Relaxed surfaces of ZnTa2O6 (Pbcn)

Miller indices refer to the conventional cell with roughly a = 4.7 Å, b = 17.1 Å, c = 5.1 Å. A slab's termination, or an adsorbate's site, needn't be the most stable one. Unless it was free, the lattice is the bulk crystal's, which may come from another functional.

A (131) slab with H added as an adsorbate (1 H, 72 O, 24 Ta and 12 Zn atoms, net moment 1 μB), relaxed in r2SCAN with the first 67 atoms held:
109
Lattice="6.9102 0 0 2.7091 19.9984 0 0 0 23.4227" pbc="T T F"
O 3.498 4.142 6.084
O 6.965 10.959 6.325
O 5.792 1.887 6.401
O 4.265 11.02 6.405
O 3.103 17.523 6.372
Zn 3.998 2.376 6.494
O 1.052 3.727 6.685
O 2.42 1.3 6.844
O 2.1 8.903 6.755
O 7.323 17.172 6.761
O 5.094 15.466 6.912
O 6.893 13.499 7.139
Ta 0.505 2.025 7.228
Ta 2.394 5.105 7.187
O 3.932 6.499 7.242
O 5.928 8.44 7.232
Zn 3.952 9.253 7.191
Ta 5.545 11.988 7.27
Zn 8.568 18.626 7.345
O 7.599 6.243 7.36
O 2.077 15.015 7.364
Ta 6.97 15.526 7.424
Ta 7.545 9.632 7.514
Ta 3.542 16.317 7.613
O 3.217 19.975 7.617
Ta 5.74 6.546 7.84
Zn 1.903 13.044 7.884
Ta 5.088 19.597 8.019
O 7.046 19.736 8.136
O 4.123 13.03 8.277
O 5.612 4.643 8.365
O 1.82 11.149 8.439
O 4.925 17.76 8.373
O 6.017 10.908 8.694
O 2.686 4.384 8.846
O 9.258 17.41 8.976
O 0.345 2.425 9.06
O 3.701 9.16 9.289
O 6.883 15.664 9.282
O 7.862 9.002 9.421
O 4.703 2.179 9.532
O 5.623 7.084 9.649
O 4.112 15.466 9.589
O 2.406 0.303 9.734
O 1.943 13.662 9.923
Ta 5.847 3.722 9.971
Ta 2.337 10.347 10.13
Ta 4.029 13.688 10.107
Ta 4.479 0.417 10.156
Zn 5.513 16.968 10.198
O 2.683 6.627 10.362
Zn 7.652 7.329 10.351
O 5.916 13.377 10.428
O 9.009 19.893 10.376
O 7.407 4.84 10.495
O 7.023 18.322 10.547
Zn 5.671 10.888 10.572
O 3.729 11.59 10.561
Zn 0.9 1.249 10.725
Ta 2.384 4.529 10.816
Ta 4.075 7.87 10.793
Ta 8.844 17.8 10.766
O 4.47 4.555 11
Ta 7.476 14.495 10.952
O 4.007 17.914 11.189
O 7.7 11.133 11.274
O 8.62 16.037 11.39
O 2.279 2.759 11.346
O 5.539 9.192 11.477
O 6.416 2.525 11.636
O 2.771 9.089 11.651
O 6.056 15.802 11.867
O 4.041 0.813 11.952
O 3.704 13.852 12.069
O 7.407 7.275 12.275
O 4.659 7.07 12.467
O 1.462 0.46 12.559
O 2.319 5.217 12.643
O 7.65 13.573 12.554
O 8.967 18.48 12.78
Ta 4.006 18.606 12.906
Zn 4.392 5.202 13.037
Ta 7.454 11.669 13.087
Ta 2.814 1.891 13.318
Ta 5.997 8.63 13.341
O 5.875 18.248 13.332
Ta 6.28 2.622 13.483
O 4.307 3.182 13.568
Zn 2.759 9.664 13.594
O 2.521 11.639 13.641
O 5.621 11.969 13.636
Zn 7.405 19.549 13.56
O 6.342 4.711 13.7
Ta 7.695 6.045 13.69
Ta 3.96 13.116 13.729
Ta 5.879 16.179 13.697
O 7.583 9.746 13.797
O 1.244 2.767 14.002
O 5.962 0.98 14.145
O 3.955 16.916 14.066
O 4.508 9.244 14.191
O 5.304 14.506 14.263
Zn 2.379 15.818 14.41
O 7.502 16.335 14.523
O 3.262 0.708 14.569
O 6.597 7.276 14.633
O 2.829 14.045 14.842
O 2.156 6.192 15.044
H 1.997 6.688 15.851

A (131) slab with H added as an adsorbate (1 H, 72 O, 24 Ta and 12 Zn atoms), relaxed in r2SCAN with the first 67 atoms held:
109
Lattice="6.9102 0 0 2.7091 19.9984 0 0 0 23.4227" pbc="T T F"
O 3.498 4.142 6.084
O 6.965 10.959 6.325
O 5.792 1.887 6.401
O 4.265 11.02 6.405
O 3.103 17.523 6.372
Zn 3.998 2.376 6.494
O 1.052 3.727 6.685
O 2.42 1.3 6.844
O 2.1 8.903 6.755
O 7.323 17.172 6.761
O 5.094 15.466 6.912
O 6.893 13.499 7.139
Ta 0.505 2.025 7.228
Ta 2.394 5.105 7.187
O 3.932 6.499 7.242
O 5.928 8.44 7.232
Zn 3.952 9.253 7.191
Ta 5.545 11.988 7.27
Zn 8.568 18.626 7.345
O 7.599 6.243 7.36
O 2.077 15.015 7.364
Ta 6.97 15.526 7.424
Ta 7.545 9.632 7.514
Ta 3.542 16.317 7.613
O 3.217 19.975 7.617
Ta 5.74 6.546 7.84
Zn 1.903 13.044 7.884
Ta 5.088 19.597 8.019
O 7.046 19.736 8.136
O 4.123 13.03 8.277
O 5.612 4.643 8.365
O 1.82 11.149 8.439
O 4.925 17.76 8.373
O 6.017 10.908 8.694
O 2.686 4.384 8.846
O 9.258 17.41 8.976
O 0.345 2.425 9.06
O 3.701 9.16 9.289
O 6.883 15.664 9.282
O 7.862 9.002 9.421
O 4.703 2.179 9.532
O 5.623 7.084 9.649
O 4.112 15.466 9.589
O 2.406 0.303 9.734
O 1.943 13.662 9.923
Ta 5.847 3.722 9.971
Ta 2.337 10.347 10.13
Ta 4.029 13.688 10.107
Ta 4.479 0.417 10.156
Zn 5.513 16.968 10.198
O 2.683 6.627 10.362
Zn 7.652 7.329 10.351
O 5.916 13.377 10.428
O 9.009 19.893 10.376
O 7.407 4.84 10.495
O 7.023 18.322 10.547
Zn 5.671 10.888 10.572
O 3.729 11.59 10.561
Zn 0.9 1.249 10.725
Ta 2.384 4.529 10.816
Ta 4.075 7.87 10.793
Ta 8.844 17.8 10.766
O 4.47 4.555 11
Ta 7.476 14.495 10.952
O 4.007 17.914 11.189
O 7.7 11.133 11.274
O 8.62 16.037 11.39
O 2.335 2.73 11.368
O 5.472 9.222 11.51
O 2.722 9.066 11.639
O 6.477 2.55 11.699
O 6.046 15.78 11.871
O 4.124 0.801 11.978
O 3.717 13.833 12.087
O 7.341 7.351 12.232
O 4.607 7.09 12.494
O 1.509 0.433 12.649
O 7.717 13.578 12.57
O 2.296 5.201 12.663
O 8.944 18.53 12.824
Ta 3.994 18.585 12.918
Zn 4.434 5.211 13.029
Ta 7.564 11.678 13.069
Ta 2.954 1.913 13.274
Ta 5.785 8.604 13.41
O 5.841 18.194 13.358
Ta 6.457 2.866 13.53
O 5.701 11.96 13.52
Zn 7.349 19.432 13.456
O 4.372 3.241 13.558
Ta 0.931 6.315 13.666
Zn 2.493 9.093 13.719
O 7.391 9.794 13.708
O 2.486 11.663 13.665
Ta 3.987 13.064 13.722
Ta 5.858 16.123 13.704
O 6.459 4.764 13.778
O 1.396 2.76 14.009
O 3.933 16.859 14.047
O 4.349 9.356 14.195
O 5.343 14.435 14.275
Zn 2.357 15.767 14.406
O 3.551 0.725 14.54
O 2.205 7.3 14.493
O 7.49 16.311 14.511
O 6.055 1.341 14.647
O 6.385 7.27 14.604
O 2.887 14.023 14.84
H 5.153 1.254 15.022

A (131) slab (72 O, 24 Ta and 12 Zn atoms), relaxed in r2SCAN with the first 67 atoms held:
108
Lattice="6.9102 0 0 2.7091 19.9984 0 0 0 23.4227" pbc="T T F"
O 3.498 4.142 6.084
O 6.965 10.959 6.325
O 5.792 1.887 6.401
O 4.265 11.02 6.405
O 3.103 17.523 6.372
Zn 3.998 2.376 6.494
O 1.052 3.727 6.685
O 2.42 1.3 6.844
O 2.1 8.903 6.755
O 7.323 17.172 6.761
O 5.094 15.466 6.912
O 6.893 13.499 7.139
Ta 0.505 2.025 7.228
Ta 2.394 5.105 7.187
O 3.932 6.499 7.242
O 5.928 8.44 7.232
Zn 3.952 9.253 7.191
Ta 5.545 11.988 7.27
Zn 8.568 18.626 7.345
O 7.599 6.243 7.36
O 2.077 15.015 7.364
Ta 6.97 15.526 7.424
Ta 7.545 9.632 7.514
Ta 3.542 16.317 7.613
O 3.217 19.975 7.617
Ta 5.74 6.546 7.84
Zn 1.903 13.044 7.884
Ta 5.088 19.597 8.019
O 7.046 19.736 8.136
O 4.123 13.03 8.277
O 5.612 4.643 8.365
O 1.82 11.149 8.439
O 4.925 17.76 8.373
O 6.017 10.908 8.694
O 2.686 4.384 8.846
O 9.258 17.41 8.976
O 0.345 2.425 9.06
O 3.701 9.16 9.289
O 6.883 15.664 9.282
O 7.862 9.002 9.421
O 4.703 2.179 9.532
O 5.623 7.084 9.649
O 4.112 15.466 9.589
O 2.406 0.303 9.734
O 1.943 13.662 9.923
Ta 5.847 3.722 9.971
Ta 2.337 10.347 10.13
Ta 4.029 13.688 10.107
Ta 4.479 0.417 10.156
Zn 5.513 16.968 10.198
O 2.683 6.627 10.362
Zn 7.652 7.329 10.351
O 5.916 13.377 10.428
O 9.009 19.893 10.376
O 7.407 4.84 10.495
O 7.023 18.322 10.547
Zn 5.671 10.888 10.572
O 3.729 11.59 10.561
Zn 0.9 1.249 10.725
Ta 2.384 4.529 10.816
Ta 4.075 7.87 10.793
Ta 8.844 17.8 10.766
O 4.47 4.555 11
Ta 7.476 14.495 10.952
O 4.007 17.914 11.189
O 7.7 11.133 11.274
O 8.62 16.037 11.39
O 2.301 2.751 11.333
O 5.462 9.215 11.501
O 6.439 2.553 11.641
O 2.712 9.057 11.634
O 4.065 0.808 11.947
O 6.069 15.793 11.863
O 3.729 13.835 12.078
O 7.308 7.311 12.229
O 1.488 0.457 12.549
O 4.592 7.069 12.484
O 2.29 5.188 12.645
O 7.712 13.574 12.557
O 8.987 18.48 12.786
Ta 4.034 18.618 12.904
Zn 4.508 5.174 13.04
Ta 7.585 11.671 13.083
Ta 2.87 1.901 13.31
O 5.906 18.242 13.306
Ta 5.779 8.587 13.409
Ta 6.352 2.692 13.498
O 4.335 3.203 13.558
O 5.726 11.974 13.564
Zn 7.465 19.591 13.579
Ta 0.867 6.23 13.654
Zn 2.463 8.962 13.731
O 7.397 9.777 13.691
O 2.483 11.72 13.68
Ta 4.021 13.113 13.737
Ta 5.911 16.193 13.695
O 6.429 4.718 13.784
O 1.318 2.752 14.009
O 3.995 16.918 14.079
O 5.999 1.046 14.164
O 4.314 9.316 14.167
O 5.364 14.491 14.238
Zn 2.418 15.841 14.431
O 2.147 7.197 14.521
O 7.534 16.331 14.522
O 3.308 0.695 14.551
O 6.357 7.258 14.598
O 2.92 14.076 14.842

A (131) slab (72 O, 24 Ta and 12 Zn atoms), relaxed in HSE06+D4 with the first 67 atoms held:
108
Lattice="6.9102 0 0 2.7091 19.9984 0 0 0 23.4227" pbc="T T F"
O 3.498 4.142 6.084
O 6.965 10.959 6.325
O 5.792 1.887 6.401
O 4.265 11.02 6.405
O 3.103 17.523 6.372
Zn 3.998 2.376 6.494
O 1.052 3.727 6.685
O 2.42 1.3 6.844
O 2.1 8.903 6.755
O 7.323 17.172 6.761
O 5.094 15.466 6.912
O 6.893 13.499 7.139
Ta 0.505 2.025 7.228
Ta 2.394 5.105 7.187
O 3.932 6.499 7.242
O 5.928 8.44 7.232
Zn 3.952 9.253 7.191
Ta 5.545 11.988 7.27
Zn 8.568 18.626 7.345
O 7.599 6.243 7.36
O 2.077 15.015 7.364
Ta 6.97 15.526 7.424
Ta 7.545 9.632 7.514
Ta 3.542 16.317 7.613
O 3.217 19.975 7.617
Ta 5.74 6.546 7.84
Zn 1.903 13.044 7.884
Ta 5.088 19.597 8.019
O 7.046 19.736 8.136
O 4.123 13.03 8.277
O 5.612 4.643 8.365
O 1.82 11.149 8.439
O 4.925 17.76 8.373
O 6.017 10.908 8.694
O 2.686 4.384 8.846
O 9.258 17.41 8.976
O 0.345 2.425 9.06
O 3.701 9.16 9.289
O 6.883 15.664 9.282
O 7.862 9.002 9.421
O 4.703 2.179 9.532
O 5.623 7.084 9.649
O 4.112 15.466 9.589
O 2.406 0.303 9.734
O 1.943 13.662 9.923
Ta 5.847 3.722 9.971
Ta 2.337 10.347 10.13
Ta 4.029 13.688 10.107
Ta 4.479 0.417 10.156
Zn 5.513 16.968 10.198
O 2.683 6.627 10.362
Zn 7.652 7.329 10.351
O 5.916 13.377 10.428
O 9.009 19.893 10.376
O 7.407 4.84 10.495
O 7.023 18.322 10.547
Zn 5.671 10.888 10.572
O 3.729 11.59 10.561
Zn 0.9 1.249 10.725
Ta 2.384 4.529 10.816
Ta 4.075 7.87 10.793
Ta 8.844 17.8 10.766
O 4.47 4.555 11
Ta 7.476 14.495 10.952
O 4.007 17.914 11.189
O 7.7 11.133 11.274
O 8.62 16.037 11.39
O 2.307 2.76 11.336
O 5.455 9.208 11.498
O 6.437 2.562 11.633
O 2.715 9.058 11.62
O 4.063 0.809 11.937
O 6.078 15.785 11.861
O 3.73 13.827 12.067
O 7.302 7.315 12.228
O 1.497 0.452 12.543
O 4.593 7.074 12.474
O 7.71 13.569 12.544
O 2.278 5.192 12.633
O 8.996 18.478 12.767
Ta 4.038 18.618 12.893
Zn 4.509 5.173 13.027
Ta 7.584 11.673 13.074
Ta 2.871 1.899 13.295
O 5.899 18.23 13.291
Ta 5.783 8.585 13.393
Ta 6.352 2.694 13.485
O 4.34 3.194 13.543
O 5.727 11.982 13.548
Ta 0.86 6.228 13.641
Zn 7.468 19.591 13.562
Zn 2.47 8.953 13.723
O 7.386 9.784 13.674
O 2.477 11.722 13.662
Ta 4.022 13.108 13.721
Ta 5.902 16.191 13.683
O 6.435 4.715 13.768
O 1.317 2.746 13.985
O 6.006 1.053 14.143
O 3.991 16.92 14.057
O 4.325 9.312 14.151
O 5.351 14.494 14.217
Zn 2.408 15.835 14.415
O 3.307 0.698 14.533
O 2.139 7.184 14.504
O 7.517 16.327 14.51
O 6.355 7.253 14.578
O 2.922 14.065 14.819

A (131) slab with H added as an adsorbate (1 H, 72 O, 24 Ta and 12 Zn atoms, net moment 1 μB), relaxed in HSE06+D4 with the first 67 atoms held:
109
Lattice="6.9102 0 0 2.7091 19.9984 0 0 0 23.4227" pbc="T T F"
O 3.498 4.142 6.084
O 6.965 10.959 6.325
O 5.792 1.887 6.401
O 4.265 11.02 6.405
O 3.103 17.523 6.372
Zn 3.998 2.376 6.494
O 1.052 3.727 6.685
O 2.42 1.3 6.844
O 2.1 8.903 6.755
O 7.323 17.172 6.761
O 5.094 15.466 6.912
O 6.893 13.499 7.139
Ta 0.505 2.025 7.228
Ta 2.394 5.105 7.187
O 3.932 6.499 7.242
O 5.928 8.44 7.232
Zn 3.952 9.253 7.191
Ta 5.545 11.988 7.27
Zn 8.568 18.626 7.345
O 7.599 6.243 7.36
O 2.077 15.015 7.364
Ta 6.97 15.526 7.424
Ta 7.545 9.632 7.514
Ta 3.542 16.317 7.613
O 3.217 19.975 7.617
Ta 5.74 6.546 7.84
Zn 1.903 13.044 7.884
Ta 5.088 19.597 8.019
O 7.046 19.736 8.136
O 4.123 13.03 8.277
O 5.612 4.643 8.365
O 1.82 11.149 8.439
O 4.925 17.76 8.373
O 6.017 10.908 8.694
O 2.686 4.384 8.846
O 9.258 17.41 8.976
O 0.345 2.425 9.06
O 3.701 9.16 9.289
O 6.883 15.664 9.282
O 7.862 9.002 9.421
O 4.703 2.179 9.532
O 5.623 7.084 9.649
O 4.112 15.466 9.589
O 2.406 0.303 9.734
O 1.943 13.662 9.923
Ta 5.847 3.722 9.971
Ta 2.337 10.347 10.13
Ta 4.029 13.688 10.107
Ta 4.479 0.417 10.156
Zn 5.513 16.968 10.198
O 2.683 6.627 10.362
Zn 7.652 7.329 10.351
O 5.916 13.377 10.428
O 9.009 19.893 10.376
O 7.407 4.84 10.495
O 7.023 18.322 10.547
Zn 5.671 10.888 10.572
O 3.729 11.59 10.561
Zn 0.9 1.249 10.725
Ta 2.384 4.529 10.816
Ta 4.075 7.87 10.793
Ta 8.844 17.8 10.766
O 4.47 4.555 11
Ta 7.476 14.495 10.952
O 4.007 17.914 11.189
O 7.7 11.133 11.274
O 8.62 16.037 11.39
O 2.285 2.77 11.35
O 5.528 9.184 11.477
O 6.413 2.532 11.625
O 2.773 9.085 11.636
O 4.037 0.815 11.941
O 6.063 15.798 11.862
O 3.702 13.841 12.058
O 7.405 7.272 12.273
O 4.662 7.071 12.453
O 7.643 13.576 12.536
O 1.473 0.455 12.551
O 2.311 5.22 12.633
O 8.977 18.479 12.76
Ta 4.01 18.605 12.896
Zn 4.405 5.194 13.012
Ta 7.442 11.671 13.087
Ta 2.816 1.885 13.305
Ta 5.997 8.623 13.332
O 5.868 18.238 13.32
Ta 6.279 2.617 13.469
Zn 7.405 19.542 13.544
O 4.312 3.169 13.554
Zn 2.759 9.669 13.583
O 2.522 11.633 13.628
O 5.61 11.977 13.637
O 6.349 4.702 13.679
Ta 7.689 6.041 13.672
Ta 3.953 13.105 13.713
Ta 5.87 16.174 13.683
O 7.567 9.732 13.785
O 1.241 2.757 13.976
O 3.95 16.918 14.041
O 5.967 0.98 14.123
O 4.512 9.234 14.173
O 5.286 14.511 14.24
Zn 2.369 15.81 14.393
O 7.486 16.329 14.508
O 3.259 0.71 14.555
O 6.581 7.262 14.611
O 2.832 14.035 14.823
O 2.134 6.203 15.029
H 1.968 6.677 15.845
